Relaxed point defects in In7YO12 (R-3)

Each is one defect in a periodic cell, named by the atoms that it adds and removes. Nearby atoms may have rearranged, and its site needn't be the most stable one. Unless it was free, the lattice is the bulk crystal's, which may come from another functional.

One O vacancy (In42O71Y6, charge +2), loosely relaxed in r2SCAN:
119
Lattice="8.317 4.8018 0 8.317 -4.8018 0 2.7723 -1.6006 -19.4819" pbc="T T T"
Y 11.093 -3.205 -19.04
Y 8.323 1.601 -19.048
Y 13.864 1.597 -19.043
O 12.243 -4.873 -18.218
O 9.074 -3.364 -18.218
O 14.621 -3.363 -18.224
O 6.421 -1.375 -18.222
O 11.968 -1.376 -18.218
O 17.512 -1.374 -18.218
O 9.469 -0.07 -18.22
O 15.012 -0.072 -18.216
O 11.843 1.439 -18.224
In 2.778 -1.604 -17.316
In 8.321 -1.602 -17.32
In 13.868 -1.606 -17.31
In 5.552 -0.003 -16.679
In 11.097 0 -16.679
In 16.636 -0.003 -16.673
O 10.265 -4.973 -15.767
O 7.493 -3.034 -15.769
O 13.051 -3.04 -15.763
O 4.437 -1.6 -15.766
O 9.978 -1.598 -15.773
O 15.526 -1.6 -15.756
O 7.494 -0.172 -15.76
O 13.04 -0.17 -15.764
O 10.267 1.761 -15.761
In 5.549 -3.202 -14.915
In 11.096 -3.198 -14.935
In 8.323 1.597 -14.904
In 8.328 -1.605 -14.246
In 13.869 -1.598 -14.227
In 11.084 3.2 -14.242
O 11.907 -4.637 -13.352
O 11.915 -1.77 -13.371
O 9.431 -3.195 -13.334
O 6.392 -1.785 -13.327
O 9.113 0.159 -13.302
O 14.679 0.179 -13.324
O 6.685 1.611 -13.327
O 12.219 1.634 -13.33
O 9.157 3.011 -13.322
In 5.553 -0.005 -12.58
In 11.101 0.016 -12.538
In 16.638 -0.007 -12.516
In 11.101 -3.206 -11.862
In 5.545 -3.184 -11.815
In 8.304 1.61 -11.792
O 13.063 -3.304 -11.031
O 10.355 -1.423 -10.954
O 9.966 -4.761 -10.914
O 7.46 -3.342 -10.86
O 4.752 -1.4 -10.88
O 15.823 -1.399 -10.926
O 7.168 -0.032 -10.852
O 12.725 0.057 -10.929
O 10.242 1.403 -10.906
In 8.441 -1.6 -10.223
In 13.854 -1.527 -10.125
In 11.069 3.195 -10.111
In 5.425 0.181 -9.521
In 8.32 -4.795 -9.372
In 11.077 0 -9.39
O 9.05 -0.244 -8.554
O 6.359 1.788 -8.566
O 9.051 -2.955 -8.525
O 12.214 -1.601 -8.54
O 3.597 -0.172 -8.55
O 14.678 -0.184 -8.513
O 11.914 1.774 -8.529
O 9.451 3.201 -8.539
In 11.076 -3.2 -7.69
In 8.318 1.595 -7.708
In 13.74 1.421 -7.558
In 11.068 3.206 -6.962
In 13.852 -1.674 -6.949
In 8.442 -1.6 -6.85
O 10.234 -4.607 -6.175
O 12.725 -3.262 -6.15
O 7.168 -3.171 -6.226
O 4.754 -1.797 -6.201
O 7.453 0.139 -6.22
O 9.966 1.555 -6.164
O 7.507 3.003 -6.156
O 10.358 -1.774 -6.126
O 13.055 0.101 -6.052
In 5.543 -0.016 -5.252
In 16.618 -0.009 -5.275
In 11.1 0.005 -5.203
In 11.097 -3.22 -4.557
In 8.317 1.604 -4.58
In 5.549 -3.198 -4.519
O 9.119 -3.356 -3.768
O 6.387 -1.428 -3.741
O 11.91 -1.445 -3.694
O 3.89 -0.032 -3.739
O 9.419 -0.004 -3.732
O 14.989 -0.008 -3.744
O 6.369 1.426 -3.743
O 11.915 1.439 -3.714
O 9.153 3.378 -3.746
In 8.323 -1.601 -2.79
In 13.865 -1.607 -2.806
In 11.081 3.198 -2.793
In 8.319 -4.801 -2.179
In 5.544 -0.003 -2.165
In 11.094 -0.005 -2.143
O 7.564 -3.043 -1.279
O 4.398 -1.538 -1.275
O 9.94 -1.539 -1.27
O 1.901 -0.223 -1.282
O 7.444 -0.232 -1.272
O 13.004 -0.224 -1.275
O 4.795 1.758 -1.276
O 10.333 1.759 -1.27
O 7.173 3.264 -1.288
Y 5.55 -3.199 -0.423
Y 11.095 -3.203 -0.428
Y 8.314 1.599 -0.43

One O vacancy (In42O71Y6, charge +1, atomic moments summing to 0.6 μB), relaxed in r2SCAN:
119
Lattice="8.317 4.8018 0 8.317 -4.8018 0 2.7723 -1.6006 -19.4819" pbc="T T T"
Y 11.094 -3.203 -19.044
Y 8.322 1.601 -19.049
Y 13.865 1.598 -19.046
O 12.244 -4.872 -18.22
O 9.074 -3.364 -18.222
O 14.619 -3.364 -18.225
O 6.423 -1.373 -18.223
O 11.969 -1.372 -18.222
O 17.513 -1.372 -18.222
O 9.47 -0.07 -18.222
O 15.014 -0.071 -18.218
O 11.843 1.439 -18.225
In 2.778 -1.603 -17.313
In 8.323 -1.603 -17.316
In 13.868 -1.605 -17.309
In 8.322 -4.805 -16.672
In 5.551 -0.003 -16.675
In 11.097 -0.001 -16.675
O 10.268 -4.973 -15.77
O 7.494 -3.035 -15.775
O 13.046 -3.037 -15.771
O 4.438 -1.605 -15.773
O 9.982 -1.603 -15.774
O 15.528 -1.605 -15.766
O 7.497 -0.173 -15.768
O 13.042 -0.172 -15.769
O 10.266 1.764 -15.77
In 5.551 -3.204 -14.908
In 11.098 -3.202 -14.916
In 8.324 1.595 -14.901
In 8.325 -1.608 -14.234
In 13.87 -1.604 -14.223
In 11.09 3.196 -14.232
O 11.911 -4.637 -13.356
O 11.923 -1.784 -13.357
O 9.442 -3.198 -13.34
O 6.386 -1.79 -13.339
O 9.126 0.161 -13.327
O 14.682 0.174 -13.34
O 6.677 1.6 -13.338
O 12.217 1.612 -13.345
O 9.153 3.013 -13.337
In 5.551 -0.013 -12.537
In 11.099 0.001 -12.522
In 16.638 -0.006 -12.511
In 11.111 -3.218 -11.827
In 8.308 1.603 -11.795
In 13.859 1.6 -11.805
O 13.058 -3.378 -10.963
O 10.326 -1.433 -10.951
O 9.957 -4.779 -10.925
O 7.476 -3.361 -10.897
O 4.73 -1.423 -10.922
O 15.813 -1.413 -10.94
O 7.186 -0.032 -10.895
O 12.73 0.018 -10.939
O 10.25 1.402 -10.924
In 8.403 -1.607 -10.18
In 13.851 -1.58 -10.108
In 11.071 3.194 -10.103
In 5.5 0.042 -9.431
In 11.082 0.001 -9.385
In 16.622 0 -9.379
O 6.351 1.778 -8.55
O 9.065 -2.974 -8.526
O 12.204 -1.603 -8.539
O 3.58 -0.179 -8.544
O 9.065 -0.226 -8.55
O 14.669 -0.177 -8.528
O 11.897 1.779 -8.535
O 9.436 3.2 -8.539
In 11.082 -3.205 -7.693
In 8.303 1.6 -7.701
In 13.817 1.56 -7.65
In 13.849 -1.622 -6.967
In 11.069 3.206 -6.971
In 8.404 -1.595 -6.891
O 10.24 -4.607 -6.157
O 7.185 -3.173 -6.184
O 4.731 -1.774 -6.159
O 7.467 0.156 -6.183
O 9.957 1.573 -6.152
O 12.729 -3.223 -6.139
O 10.328 -1.766 -6.128
O 13.05 0.175 -6.12
O 7.496 3.016 -6.141
In 5.539 0.002 -5.26
In 16.62 -0.003 -5.271
In 11.109 0.015 -5.238
In 5.545 -3.189 -4.56
In 11.094 -3.205 -4.572
In 8.316 1.604 -4.584
O 9.131 -3.358 -3.742
O 6.379 -1.424 -3.726
O 11.917 -1.431 -3.708
O 3.885 -0.009 -3.721
O 9.428 0 -3.726
O 14.979 0.005 -3.731
O 6.372 1.43 -3.725
O 11.917 1.439 -3.712
O 9.147 3.376 -3.73
In 8.32 -1.597 -2.802
In 13.865 -1.601 -2.812
In 11.084 3.202 -2.804
In 8.318 -4.797 -2.181
In 5.545 0 -2.171
In 11.093 -0.001 -2.162
O 7.567 -3.04 -1.27
O 4.397 -1.533 -1.269
O 9.942 -1.534 -1.269
O 1.899 -0.226 -1.272
O 7.444 -0.23 -1.266
O 12.997 -0.226 -1.267
O 4.796 1.762 -1.269
O 10.337 1.761 -1.266
O 7.171 3.27 -1.279
Y 5.549 -3.199 -0.431
Y 11.094 -3.202 -0.433
Y 8.316 1.602 -0.435

One Y vacancy (In42O72Y5, charge -3), loosely relaxed in r2SCAN:
119
Lattice="8.317 4.8018 0 8.317 -4.8018 0 2.7723 -1.6006 -19.4819" pbc="T T T"
Y 11.092 -3.2 -19.147
Y 8.319 1.601 -19.084
O 12.215 -4.828 -18.201
O 9.122 -3.358 -18.203
O 14.633 -3.341 -18.204
O 11.946 -1.415 -18.202
O 17.522 -1.391 -18.21
O 9.448 -0.066 -18.206
O 6.435 -1.333 -18.078
O 15.039 -0.095 -18.076
O 11.813 1.432 -18.077
In 2.812 -1.605 -17.33
In 8.304 -1.626 -17.328
In 13.855 -1.57 -17.328
In 5.577 0.018 -16.681
In 11.069 0.015 -16.681
In 16.643 -0.03 -16.682
O 10.259 -4.978 -15.735
O 7.549 -3.057 -15.698
O 13.051 -3.039 -15.735
O 9.985 -1.588 -15.735
O 15.532 -1.606 -15.685
O 4.433 -1.545 -15.697
O 7.502 -0.163 -15.684
O 12.997 -0.203 -15.696
O 10.261 1.771 -15.69
In 5.553 -3.201 -15.012
In 11.097 -3.203 -14.929
In 8.324 1.6 -14.885
In 2.782 -1.602 -14.224
In 8.322 -1.605 -14.224
In 13.868 -1.6 -14.223
O 11.899 -4.626 -13.322
O 9.453 -3.189 -13.321
O 6.374 -1.785 -13.338
O 11.926 -1.793 -13.317
O 9.13 0.162 -13.297
O 14.684 0.181 -13.343
O 6.667 1.618 -13.295
O 12.222 1.601 -13.342
O 9.167 3.017 -13.292
In 8.319 -4.8 -12.525
In 5.546 -0.008 -12.525
In 11.099 -0.001 -12.524
In 5.549 -3.202 -11.838
In 11.092 -3.203 -11.802
In 8.321 1.598 -11.784
O 9.964 -4.796 -10.929
O 7.494 -3.384 -10.94
O 13.04 -3.39 -10.931
O 4.729 -1.428 -10.943
O 10.276 -1.423 -10.933
O 15.817 -1.419 -10.936
O 7.192 -0.004 -10.932
O 12.741 0.005 -10.943
O 10.275 1.416 -10.928
In 2.776 -1.6 -10.097
In 8.32 -1.605 -10.092
In 13.861 -1.602 -10.104
In 8.317 -4.802 -9.389
In 5.544 -0.004 -9.39
In 11.092 0.003 -9.388
O 12.215 -1.604 -8.556
O 14.679 -0.179 -8.552
O 6.366 1.783 -8.558
O 9.134 -3.018 -8.546
O 6.674 -1.601 -8.545
O 3.59 -0.179 -8.546
O 9.137 -0.183 -8.542
O 11.913 1.785 -8.548
O 9.442 3.195 -8.55
In 5.548 -3.2 -7.682
In 11.086 -3.198 -7.683
In 8.313 1.597 -7.683
In 2.771 -1.6 -6.959
In 13.86 -1.599 -6.974
In 8.315 -1.598 -6.948
O 10.243 -4.615 -6.178
O 7.187 -3.216 -6.16
O 12.729 -3.202 -6.171
O 4.738 -1.763 -6.17
O 10.284 -1.772 -6.158
O 7.478 0.192 -6.163
O 13.037 0.186 -6.173
O 9.966 1.58 -6.174
O 7.5 3.02 -6.169
In 5.525 0.019 -5.265
In 11.108 0.008 -5.263
In 16.624 -0.017 -5.265
In 5.539 -3.165 -4.554
In 11.057 -3.219 -4.554
In 8.344 1.589 -4.554
O 9.077 -3.346 -3.791
O 6.416 -1.382 -3.794
O 11.941 -1.444 -3.773
O 9.442 -0.063 -3.792
O 3.873 0 -3.777
O 14.945 -0.016 -3.773
O 11.917 1.442 -3.775
O 6.366 1.469 -3.773
O 9.146 3.368 -3.782
In 8.314 -1.597 -2.795
In 13.859 -1.598 -2.793
In 2.769 -1.599 -2.691
In 11.095 -0.138 -2.175
In 5.663 0.081 -2.177
In 16.506 0.069 -2.177
O 4.463 -1.361 -1.396
O 1.72 -0.251 -1.394
O 10.443 1.621 -1.394
O 7.355 -2.971 -1.316
O 9.989 -1.746 -1.318
O 13.031 -0.189 -1.304
O 7.604 -0.08 -1.314
O 4.74 1.781 -1.302
O 7.18 3.218 -1.307
Y 2.798 1.23 -0.328
Y 8.624 1.81 -0.327
Y 13.53 1.771 -0.329

One Y vacancy (In42O72Y5, charge -2, atomic moments summing to 0.8 μB), loosely relaxed in r2SCAN:
119
Lattice="8.317 4.8018 0 8.317 -4.8018 0 2.7723 -1.6006 -19.4819" pbc="T T T"
Y 11.099 -3.201 -19.149
Y 8.302 1.607 -19.108
O 12.222 -4.84 -18.199
O 9.119 -3.358 -18.199
O 14.627 -3.362 -18.207
O 11.945 -1.391 -18.203
O 17.495 -1.377 -18.201
O 9.481 -0.038 -18.194
O 6.462 -1.325 -18.096
O 15.04 -0.109 -18.096
O 11.775 1.453 -18.096
In 2.783 -1.56 -17.297
In 8.33 -1.623 -17.308
In 13.85 -1.597 -17.319
In 5.573 0.016 -16.667
In 16.634 -0.008 -16.658
In 11.083 -0.01 -16.642
O 10.251 -4.973 -15.729
O 7.536 -3.041 -15.712
O 13.046 -3.037 -15.74
O 4.428 -1.56 -15.72
O 9.982 -1.601 -15.738
O 15.528 -1.608 -15.709
O 7.512 -0.169 -15.707
O 13.017 -0.193 -15.718
O 10.269 1.772 -15.718
In 5.555 -3.199 -14.968
In 11.099 -3.205 -14.901
In 8.325 1.6 -14.885
In 2.783 -1.605 -14.205
In 8.32 -1.602 -14.203
In 13.872 -1.6 -14.21
O 11.904 -4.627 -13.328
O 9.452 -3.192 -13.327
O 6.369 -1.782 -13.342
O 11.927 -1.789 -13.325
O 9.139 0.169 -13.317
O 14.687 0.182 -13.349
O 6.671 1.61 -13.315
O 12.223 1.595 -13.349
O 9.16 3.017 -13.311
In 8.321 -4.802 -12.511
In 5.548 -0.004 -12.509
In 11.099 -0.003 -12.508
In 5.549 -3.204 -11.819
In 11.094 -3.202 -11.789
In 8.321 1.597 -11.782
O 9.965 -4.801 -10.936
O 7.497 -3.384 -10.943
O 13.043 -3.388 -10.936
O 4.727 -1.427 -10.947
O 10.274 -1.423 -10.938
O 15.816 -1.421 -10.943
O 7.194 -0.005 -10.937
O 12.742 0.002 -10.945
O 10.275 1.417 -10.935
In 2.776 -1.602 -10.092
In 8.319 -1.605 -10.088
In 13.862 -1.602 -10.098
In 5.544 -0.004 -9.386
In 11.092 0.003 -9.385
In 16.634 -0.001 -9.385
O 12.215 -1.603 -8.554
O 6.367 1.782 -8.556
O 9.442 3.194 -8.55
O 9.135 -3.02 -8.546
O 6.673 -1.602 -8.545
O 3.59 -0.179 -8.547
O 9.138 -0.183 -8.542
O 14.681 -0.179 -8.55
O 11.913 1.784 -8.548
In 5.548 -3.202 -7.685
In 11.087 -3.199 -7.687
In 8.314 1.596 -7.687
In 2.771 -1.6 -6.965
In 8.315 -1.6 -6.955
In 13.861 -1.6 -6.977
O 10.246 -4.617 -6.172
O 7.187 -3.213 -6.153
O 12.73 -3.202 -6.165
O 4.736 -1.766 -6.165
O 10.281 -1.774 -6.153
O 7.481 0.188 -6.157
O 13.038 0.185 -6.167
O 9.967 1.582 -6.168
O 7.5 3.019 -6.163
In 5.527 0.016 -5.272
In 11.106 0.007 -5.271
In 16.625 -0.016 -5.272
In 5.535 -3.169 -4.567
In 11.061 -3.219 -4.569
In 8.343 1.591 -4.569
O 9.086 -3.353 -3.777
O 6.408 -1.389 -3.778
O 11.938 -1.445 -3.767
O 9.442 -0.055 -3.776
O 3.873 0.004 -3.764
O 14.947 -0.011 -3.766
O 11.918 1.439 -3.761
O 6.37 1.465 -3.766
O 9.141 3.366 -3.766
In 8.315 -1.601 -2.806
In 13.86 -1.598 -2.811
In 2.766 -1.597 -2.698
In 11.1 -0.13 -2.19
In 5.649 0.078 -2.195
In 16.512 0.062 -2.189
O 4.448 -1.347 -1.373
O 1.713 -0.269 -1.366
O 10.453 1.623 -1.374
O 7.37 -2.977 -1.302
O 9.988 -1.733 -1.308
O 13.033 -0.189 -1.299
O 7.587 -0.092 -1.305
O 4.748 1.782 -1.295
O 7.174 3.22 -1.296
Y 5.244 -3.023 -0.374
Y 2.787 1.255 -0.368
Y 8.599 1.764 -0.397

One In vacancy (In41O72Y6, charge -3), loosely relaxed in r2SCAN:
119
Lattice="8.317 4.8018 0 8.317 -4.8018 0 2.7723 -1.6006 -19.4819" pbc="T T T"
Y 11.066 -3.326 -19
Y 5.45 -3.109 -19.002
Y 8.446 1.638 -19.002
O 12.387 -4.766 -18.309
O 17.341 -1.297 -18.308
O 11.86 1.264 -18.309
O 9.032 -3.331 -18.229
O 14.738 -3.317 -18.194
O 11.945 -1.493 -18.195
O 6.469 -1.347 -18.23
O 9.465 -0.126 -18.231
O 14.917 0.02 -18.189
In 8.321 -1.602 -17.271
In 13.868 -1.598 -17.32
In 16.733 -0.063 -16.7
In 5.447 -0.048 -16.704
In 11.101 0.117 -16.703
O 7.549 -3.075 -15.736
O 13.055 -3.033 -15.746
O 15.516 -1.585 -15.742
O 9.99 -1.53 -15.736
O 7.433 -0.195 -15.735
O 13.031 -0.182 -15.742
O 10.184 1.652 -15.651
O 10.202 -4.841 -15.641
O 4.583 -1.605 -15.641
In 5.591 -3.223 -14.906
In 11.094 -3.153 -14.905
In 8.281 1.577 -14.904
In 2.777 -1.603 -14.502
In 8.321 -1.603 -14.227
In 13.865 -1.602 -14.241
O 11.887 -4.641 -13.331
O 9.439 -3.14 -13.266
O 6.427 -1.807 -13.265
O 11.933 -1.764 -13.316
O 9.09 0.143 -13.271
O 14.689 0.154 -13.321
O 6.648 1.607 -13.319
O 12.214 1.631 -13.33
O 9.169 3.008 -13.325
In 8.356 -4.811 -12.553
In 5.521 -0.031 -12.555
In 11.08 0.034 -12.554
In 11.101 -3.203 -11.813
In 8.313 1.606 -11.813
In 13.859 1.59 -11.814
O 9.967 -4.79 -10.915
O 7.49 -3.4 -10.919
O 13.041 -3.388 -10.926
O 4.735 -1.432 -10.919
O 10.286 -1.423 -10.924
O 15.818 -1.424 -10.929
O 7.185 0.012 -10.921
O 12.737 0.003 -10.927
O 10.258 1.412 -10.915
In 8.318 -1.604 -10.131
In 13.862 -1.603 -10.109
In 11.09 3.198 -10.124
In 8.316 -4.801 -9.404
In 5.548 -0.003 -9.407
In 11.087 -0.004 -9.407
O 9.137 -3.019 -8.539
O 6.671 -1.605 -8.538
O 12.216 -1.599 -8.532
O 3.596 -0.182 -8.534
O 9.137 -0.183 -8.534
O 14.684 -0.184 -8.529
O 6.362 1.78 -8.534
O 11.906 1.778 -8.538
O 9.442 3.202 -8.537
In 11.088 -3.204 -7.693
In 8.317 1.598 -7.693
In 13.859 1.599 -7.693
In 2.77 -1.599 -6.984
In 8.314 -1.602 -6.987
In 13.862 -1.602 -6.977
O 7.488 0.181 -6.152
O 10.256 -4.62 -6.147
O 7.192 -3.211 -6.145
O 12.735 -3.208 -6.148
O 4.727 -1.777 -6.148
O 10.271 -1.777 -6.145
O 13.032 0.181 -6.148
O 9.964 1.595 -6.146
O 7.503 3.027 -6.142
In 5.543 0 -5.266
In 11.086 0 -5.27
In 8.315 -4.801 -5.249
In 11.083 -3.199 -4.572
In 8.318 1.604 -4.572
In 13.86 1.598 -4.572
O 6.37 -1.426 -3.754
O 11.929 -1.426 -3.751
O 3.887 -0.001 -3.753
O 6.366 1.432 -3.752
O 11.903 1.445 -3.751
O 9.131 -3.364 -3.737
O 9.424 -0.013 -3.75
O 14.974 -0.011 -3.739
O 9.151 3.379 -3.74
In 2.77 -1.583 -2.793
In 8.302 -1.608 -2.792
In 13.876 -1.607 -2.792
In 5.544 0.003 -2.159
In 11.091 0.003 -2.186
In 8.316 -4.798 -2.124
O 7.488 -3.047 -1.321
O 4.366 -1.504 -1.303
O 9.94 -1.53 -1.314
O 7.437 -0.268 -1.302
O 1.932 -0.154 -1.326
O 12.993 -0.228 -1.312
O 4.832 1.777 -1.298
O 10.341 1.767 -1.311
O 7.218 3.207 -1.327
Y 11.139 -3.131 -0.385
Y 8.354 1.525 -0.386
Y 13.78 1.614 -0.382

One In vacancy (In41O72Y6, charge -2, atomic moments summing to 0.8 μB), loosely relaxed in r2SCAN:
119
Lattice="8.317 4.8018 0 8.317 -4.8018 0 2.7723 -1.6006 -19.4819" pbc="T T T"
Y 11.06 -3.296 -18.997
Y 5.482 -3.117 -19.005
Y 8.422 1.601 -19.015
O 12.381 -4.78 -18.294
O 17.346 -1.305 -18.284
O 11.865 1.27 -18.296
O 9.031 -3.344 -18.235
O 14.693 -3.328 -18.21
O 11.95 -1.456 -18.212
O 6.467 -1.341 -18.239
O 9.47 -0.126 -18.24
O 14.954 -0.012 -18.201
In 8.322 -1.604 -17.278
In 13.862 -1.597 -17.309
In 8.403 -4.841 -16.671
In 5.474 -0.047 -16.686
In 11.09 0.102 -16.689
O 13.05 -3.034 -15.763
O 15.515 -1.588 -15.758
O 9.987 -1.544 -15.752
O 13.031 -0.18 -15.756
O 10.217 -4.848 -15.67
O 7.533 -3.062 -15.75
O 4.566 -1.617 -15.674
O 7.447 -0.188 -15.75
O 10.179 1.67 -15.679
In 11.094 -3.159 -14.896
In 8.282 1.583 -14.893
In 13.9 1.576 -14.895
In 2.771 -1.6 -14.48
In 8.322 -1.601 -14.224
In 13.863 -1.603 -14.234
O 11.892 -4.641 -13.346
O 9.439 -3.151 -13.287
O 6.414 -1.801 -13.289
O 11.929 -1.765 -13.328
O 9.098 0.15 -13.291
O 14.688 0.156 -13.332
O 6.649 1.605 -13.33
O 12.209 1.629 -13.347
O 9.165 3.012 -13.338
In 8.351 -4.811 -12.542
In 5.522 -0.025 -12.542
In 11.082 0.031 -12.543
In 11.098 -3.203 -11.812
In 8.314 1.605 -11.811
In 13.859 1.594 -11.813
O 9.967 -4.791 -10.923
O 7.491 -3.396 -10.928
O 13.04 -3.386 -10.933
O 4.732 -1.43 -10.927
O 10.283 -1.421 -10.933
O 15.817 -1.423 -10.937
O 7.186 0.009 -10.93
O 12.737 0.003 -10.935
O 10.26 1.414 -10.922
In 8.319 -1.603 -10.126
In 13.861 -1.602 -10.109
In 11.09 3.199 -10.12
In 8.317 -4.8 -9.403
In 5.547 -0.002 -9.406
In 11.088 -0.004 -9.406
O 9.137 -3.019 -8.538
O 6.672 -1.603 -8.537
O 12.216 -1.599 -8.533
O 3.596 -0.182 -8.534
O 9.137 -0.182 -8.534
O 14.684 -0.183 -8.531
O 6.362 1.781 -8.536
O 11.906 1.779 -8.538
O 9.442 3.203 -8.536
In 11.089 -3.203 -7.695
In 8.317 1.6 -7.695
In 13.86 1.6 -7.695
In 2.771 -1.599 -6.987
In 8.315 -1.602 -6.989
In 13.863 -1.601 -6.982
O 10.259 -4.621 -6.139
O 7.193 -3.208 -6.137
O 12.736 -3.205 -6.139
O 4.727 -1.777 -6.14
O 10.271 -1.777 -6.136
O 7.491 0.181 -6.144
O 13.034 0.18 -6.14
O 9.965 1.597 -6.137
O 7.502 3.027 -6.134
In 8.316 -4.801 -5.253
In 5.544 0.001 -5.269
In 11.088 0.001 -5.269
In 11.084 -3.199 -4.578
In 8.319 1.603 -4.579
In 13.861 1.6 -4.579
O 9.137 -3.368 -3.719
O 6.369 -1.429 -3.737
O 11.924 -1.429 -3.732
O 3.887 0.003 -3.734
O 9.427 -0.006 -3.73
O 14.977 -0.002 -3.722
O 6.371 1.432 -3.735
O 11.911 1.44 -3.731
O 9.146 3.377 -3.723
In 2.769 -1.588 -2.799
In 8.308 -1.608 -2.793
In 13.875 -1.603 -2.799
In 5.548 0.003 -2.168
In 11.092 0.002 -2.18
In 8.315 -4.799 -2.134
O 7.51 -3.048 -1.29
O 4.368 -1.498 -1.289
O 9.936 -1.527 -1.292
O 7.435 -0.271 -1.285
O 1.92 -0.176 -1.299
O 12.994 -0.235 -1.289
O 4.834 1.774 -1.287
O 10.352 1.768 -1.29
O 7.205 3.226 -1.298
Y 11.138 -3.151 -0.425
Y 8.348 1.533 -0.416
Y 13.793 1.625 -0.421

One interstitial O atom (In42O73Y6, charge -2), loosely relaxed in r2SCAN:
121
Lattice="8.317 4.8018 0 8.317 -4.8018 0 2.7723 -1.6006 -19.4819" pbc="T T T"
Y 5.575 -3.141 -19.026
Y 8.318 1.601 -19.014
Y 11.066 -3.32 -18.831
O 12.407 -5.069 -18.439
O 8.881 -3.226 -18.424
O 14.595 -3.32 -18.257
O 6.479 -1.315 -18.252
O 11.943 -1.394 -18.169
O 17.485 -1.37 -18.215
O 9.489 -0.019 -18.177
O 14.995 -0.039 -18.199
O 11.877 1.442 -18.19
In 2.797 -1.551 -17.341
In 8.325 -1.562 -17.292
In 13.878 -1.567 -17.28
O 10.64 -4.277 -16.826
In 5.521 0.033 -16.717
In 8.45 -4.741 -16.597
In 11.083 0.032 -16.626
O 7.45 -2.97 -15.791
O 13.046 -3.018 -15.752
O 15.515 -1.591 -15.772
O 7.465 -0.111 -15.765
O 10.242 1.856 -15.777
O 4.373 -1.538 -15.738
O 9.94 -1.539 -15.732
O 13.018 -0.135 -15.75
In 10.994 -3.277 -14.954
In 5.521 -3.171 -14.901
In 8.302 1.638 -14.833
O 9.514 -4.921 -14.717
In 8.281 -1.569 -14.213
In 13.839 -1.607 -14.217
In 11.021 3.199 -14.143
O 11.909 -1.779 -13.35
O 14.694 0.175 -13.367
O 11.9 -4.613 -13.334
O 6.327 -1.779 -13.348
O 9.105 0.156 -13.309
O 6.632 1.605 -13.303
O 12.191 1.592 -13.331
O 9.385 -2.923 -13.081
O 9.171 2.801 -13.128
In 8.431 -4.812 -12.734
In 5.519 -0.01 -12.509
In 11.057 -0.022 -12.488
In 11.092 -3.183 -11.795
In 13.886 1.562 -11.809
In 8.283 1.558 -11.706
O 9.979 -4.829 -10.969
O 7.488 -3.411 -10.929
O 13.033 -3.406 -10.905
O 4.723 -1.455 -10.933
O 15.784 -1.429 -10.938
O 7.175 -0.054 -10.913
O 12.741 -0.006 -10.92
O 10.261 1.367 -10.858
O 10.319 -1.423 -10.846
In 8.338 -1.653 -10.115
In 13.859 -1.613 -10.09
In 11.083 3.176 -10.11
In 16.631 -0.028 -9.465
In 5.545 -0.034 -9.383
In 11.099 -0.013 -9.352
O 9.135 -3.06 -8.525
O 6.673 -1.627 -8.515
O 12.227 -1.616 -8.498
O 3.595 -0.202 -8.519
O 9.131 -0.204 -8.504
O 14.697 -0.207 -8.505
O 6.369 1.75 -8.522
O 11.922 1.77 -8.505
O 9.44 3.188 -8.528
In 11.087 -3.224 -7.684
In 8.321 1.584 -7.676
In 13.876 1.573 -7.671
In 8.317 -1.62 -6.975
In 13.871 -1.623 -6.965
In 11.093 3.185 -6.974
O 10.267 -4.642 -6.113
O 7.2 -3.221 -6.105
O 12.741 -3.226 -6.119
O 4.732 -1.794 -6.108
O 10.275 -1.797 -6.119
O 7.492 0.161 -6.117
O 13.043 0.157 -6.106
O 9.975 1.576 -6.118
O 7.506 3.005 -6.11
In 5.55 -0.015 -5.241
In 11.094 -0.025 -5.242
In 16.637 -0.015 -5.241
In 11.089 -3.219 -4.567
In 8.323 1.575 -4.564
In 13.87 1.587 -4.556
O 9.146 -3.377 -3.685
O 11.921 -1.459 -3.686
O 6.389 -1.45 -3.696
O 3.899 -0.006 -3.707
O 9.437 -0.024 -3.7
O 14.983 -0.015 -3.691
O 6.38 1.415 -3.704
O 11.914 1.411 -3.71
O 9.14 3.354 -3.712
In 13.885 -1.621 -2.779
In 11.087 3.186 -2.812
In 8.322 -1.614 -2.724
In 5.569 -0.031 -2.137
In 11.087 0.003 -2.143
In 16.643 -0.014 -2.128
O 4.375 -1.565 -1.323
O 12.994 -0.251 -1.266
O 1.943 -0.23 -1.322
O 4.861 1.746 -1.255
O 7.563 -3.067 -1.22
O 9.932 -1.505 -1.234
O 7.455 -0.246 -1.238
O 10.334 1.763 -1.247
O 7.201 3.243 -1.239
Y 11.118 -3.175 -0.507
Y 8.336 1.543 -0.364
Y 13.838 1.612 -0.397
